Relaxed structures from a DFT study of RuCp2 adsorbed on a free monolayer of MoS2

They can include metastable forms and reference structures, such as a clean host or a free molecule. Learned potentials proposed many of the starting structures, and made any amorphous part.

A slab (C10H10Mo16RuS32), relaxed in r2SCAN+rVV10 with the first atom held:
69
Lattice="12.6927 0 0 -6.3464 10.9922 0 0 0 24" pbc="T T F"
S 1.587 0.916 5
S 4.761 0.915 5.01
S 7.932 0.915 5.013
S 11.103 0.915 5.009
S 0 3.667 5.01
S 3.172 3.667 5.01
S 6.346 3.665 5.013
S 9.518 3.664 5.013
S -1.586 6.412 5.013
S 1.586 6.414 5.015
S 4.758 6.413 5.014
S 7.932 6.412 5.013
S -3.172 9.159 5.01
S -0.001 9.16 5.015
S 3.171 9.16 5.015
S 6.343 9.159 5.01
Mo 0 1.831 6.559
Mo 3.172 1.832 6.561
Mo 6.345 1.832 6.567
Mo 9.519 1.832 6.567
Mo -1.587 4.58 6.568
Mo 1.586 4.58 6.568
Mo 4.758 4.58 6.568
Mo 7.932 4.58 6.569
Mo -3.174 7.328 6.567
Mo -0.001 7.329 6.571
Mo 3.172 7.329 6.57
Mo 6.345 7.329 6.567
Mo -4.761 10.077 6.561
Mo -1.588 10.077 6.568
Mo 1.586 10.077 6.571
Mo 4.759 10.077 6.567
S 1.585 0.917 8.107
S 4.756 0.919 8.122
S 7.932 0.918 8.124
S 11.11 0.918 8.121
S 0 3.659 8.122
S 3.171 3.66 8.122
S 6.345 3.663 8.124
S 9.519 3.664 8.123
S -1.589 6.412 8.124
S 1.586 6.411 8.125
S 4.76 6.412 8.124
S 7.932 6.414 8.123
S -3.178 9.161 8.121
S -0.003 9.162 8.126
S 3.174 9.162 8.125
S 6.348 9.163 8.121
H -2.57 10.613 11.072
C 2.834 0.137 11.173
H -5.006 9.46 11.154
C -4.804 10.518 11.218
C 2.657 1.552 11.278
H 3.443 2.292 11.266
H 12.191 0.422 11.402
C 0.567 0.563 11.35
C 1.256 1.815 11.387
H 0.799 2.789 11.472
Ru 1.892 0.598 13.081
H -2.324 10.369 14.662
H -4.76 9.216 14.755
C -4.557 10.274 14.812
C -3.267 10.885 14.763
C 2.904 1.306 14.875
H 3.69 2.045 14.874
H 12.441 0.177 15.023
C 0.816 0.318 14.953
C 1.504 1.569 14.992
H 1.048 2.541 15.097

A slab (C10H10Mo16RuS32), relaxed in r2SCAN+rVV10 with the first atom held:
69
Lattice="12.6927 0 0 -6.3464 10.9922 0 0 0 24" pbc="T T F"
S 1.587 0.916 5
S 4.763 0.919 4.997
S 7.936 0.918 4.998
S 11.109 0.916 5
S 0.002 3.665 5
S 3.175 3.666 4.999
S 6.349 3.666 4.998
S 9.523 3.666 4.999
S -1.585 6.413 4.999
S 1.588 6.413 4.999
S 4.763 6.414 5
S 7.934 6.415 5
S -3.172 9.162 4.999
S 0.003 9.161 4.997
S 3.177 9.162 5
S 6.348 9.161 5.001
Mo 0.002 1.833 6.555
Mo 3.176 1.834 6.553
Mo 6.349 1.834 6.554
Mo 9.521 1.834 6.554
Mo -1.585 4.581 6.556
Mo 1.588 4.581 6.555
Mo 4.762 4.581 6.554
Mo 7.935 4.581 6.553
Mo -3.171 7.329 6.554
Mo 0.002 7.33 6.554
Mo 3.174 7.329 6.554
Mo 6.349 7.331 6.557
Mo -4.76 10.077 6.556
Mo -1.583 10.079 6.551
Mo 1.588 10.078 6.553
Mo 4.763 10.077 6.557
S 1.592 0.918 8.108
S 4.763 0.918 8.109
S 7.935 0.918 8.11
S 11.106 0.92 8.11
S 0.002 3.665 8.112
S 3.176 3.664 8.11
S 6.349 3.666 8.11
S 9.521 3.665 8.111
S -1.585 6.414 8.111
S 1.588 6.413 8.11
S 4.759 6.412 8.109
S 7.937 6.412 8.109
S -3.168 9.164 8.106
S 0.002 9.162 8.109
S 3.172 9.16 8.108
S 6.349 9.162 8.118
H 0.262 0.51 10.614
H 6.182 6.946 10.585
H -4.197 8.347 10.58
H 4.303 10.09 10.576
C 12.41 0.155 11.476
C 6.723 7.288 11.455
C 7.945 8.028 11.452
C 4.845 10.401 11.456
Ru 6.394 9.211 12.427
C 0.089 0.357 12.841
C 6.344 7.069 12.815
C -4.373 8.268 12.809
C 4.463 10.143 12.808
H -3.493 8.799 13.139
H 3.584 9.604 13.126
H 0.96 0.89 13.188
H 5.468 6.535 13.15
C 7.331 7.674 13.651
C 5.445 10.73 13.664
H 7.331 7.679 14.73
H 5.438 10.712 14.743

A slab (C10H10Mo16RuS32), relaxed in r2SCAN+rVV10 with the first atom held:
69
Lattice="12.6927 0 0 -6.3464 10.9922 0 0 0 24" pbc="T T F"
S 1.587 0.916 5
S 4.76 0.918 4.997
S 7.934 0.918 4.997
S 11.107 0.917 5.001
S 0 3.665 5
S 3.172 3.666 4.997
S 6.347 3.667 4.994
S 9.521 3.666 4.999
S -1.587 6.413 4.999
S 1.588 6.414 4.999
S 4.76 6.417 4.998
S 7.934 6.416 4.999
S -3.174 9.162 5
S 0.001 9.162 4.997
S 3.174 9.163 5.001
S 6.346 9.163 5.002
Mo 0.001 1.834 6.556
Mo 3.174 1.834 6.553
Mo 6.347 1.834 6.551
Mo 9.52 1.834 6.555
Mo -1.586 4.582 6.555
Mo 1.587 4.582 6.555
Mo 4.759 4.583 6.55
Mo 7.934 4.583 6.551
Mo -3.172 7.33 6.556
Mo 0 7.329 6.552
Mo 3.173 7.33 6.556
Mo 6.347 7.33 6.556
Mo -4.759 10.078 6.557
Mo -1.586 10.079 6.553
Mo 1.587 10.079 6.553
Mo 4.76 10.079 6.557
S 1.589 0.919 8.112
S 4.762 0.92 8.109
S 7.931 0.92 8.11
S 11.106 0.919 8.112
S 0.001 3.666 8.111
S 3.175 3.666 8.108
S 6.346 3.67 8.099
S 9.518 3.667 8.11
S -1.585 6.415 8.111
S 1.586 6.414 8.11
S 4.76 6.412 8.11
S 7.933 6.413 8.11
S -3.171 9.162 8.112
S 0 9.16 8.104
S 3.172 9.163 8.112
S 6.347 9.162 8.112
H 4.932 2.865 10.633
H 7.637 2.888 10.644
H -1.378 10.172 10.603
H 1.327 10.195 10.621
C 5.567 2.845 11.506
C 6.996 2.857 11.511
C -0.746 10.191 11.478
C 0.684 10.204 11.487
Ru 6.294 1.021 12.46
C -1.195 10.198 12.833
C 1.116 10.217 12.848
C 5.121 2.812 12.862
C 7.432 2.832 12.871
H 4.093 2.802 13.19
H 8.457 2.839 13.207
H -2.224 10.186 13.159
H 2.141 10.223 13.187
C 6.274 2.805 13.706
C -0.045 10.212 13.68
H 6.27 2.786 14.784
H -0.05 10.213 14.759

A slab (C10H10Mo16RuS32), relaxed in r2SCAN+rVV10 with the first atom held:
69
Lattice="12.6927 0 0 -6.3464 10.9922 0 0 0 24" pbc="T T F"
S 1.587 0.916 5
S 4.764 0.914 5.002
S 7.935 0.916 5.004
S 11.107 0.917 5.002
S -0.002 3.664 4.998
S 3.177 3.664 4.994
S 6.351 3.664 5.002
S 9.52 3.665 5.003
S -1.586 6.414 5.003
S 1.589 6.415 4.997
S 4.763 6.415 5
S 7.935 6.413 5.005
S -3.17 9.161 5.005
S 0.002 9.161 5.004
S 3.175 9.162 5.002
S 6.35 9.161 5.003
Mo 1.588 4.58 6.548
Mo 0.002 1.833 6.556
Mo 3.176 1.832 6.552
Mo 6.348 1.833 6.559
Mo 9.521 1.833 6.559
Mo -1.585 4.58 6.557
Mo 4.762 4.582 6.553
Mo 7.935 4.581 6.559
Mo -3.171 7.33 6.56
Mo 0.004 7.328 6.557
Mo 3.176 7.328 6.555
Mo 6.348 7.329 6.559
Mo -4.757 10.078 6.559
Mo -1.584 10.076 6.56
Mo 1.588 10.076 6.559
Mo 4.763 10.078 6.557
S 1.59 0.92 8.112
S 4.76 0.918 8.114
S 7.934 0.917 8.115
S 11.11 0.917 8.113
S 0.004 3.667 8.11
S 3.174 3.665 8.098
S 6.345 3.666 8.114
S 9.522 3.665 8.114
S -1.583 6.412 8.113
S 1.592 6.405 8.106
S 4.76 6.412 8.114
S 7.934 6.413 8.115
S -3.171 9.162 8.116
S 0.004 9.158 8.117
S 3.177 9.161 8.11
S 6.349 9.162 8.114
H 1.691 3.354 10.636
H 0.101 6.692 10.646
H 2.581 7.771 10.581
H 4.165 4.446 10.735
C 2.23 3.632 11.528
C 0.707 6.952 11.502
C 2.017 7.523 11.467
C 3.537 4.209 11.581
Ru 2.108 5.593 12.48
C 2.449 7.718 12.814
C 1.761 3.477 12.868
C 0.331 6.793 12.87
C 3.874 4.41 12.953
H 3.395 8.136 13.121
H 0.809 3.064 13.162
H -0.604 6.391 13.227
H 4.799 4.825 13.324
C 2.778 3.957 13.749
C 1.408 7.266 13.682
H 2.728 3.971 14.827
H 1.429 7.283 14.76
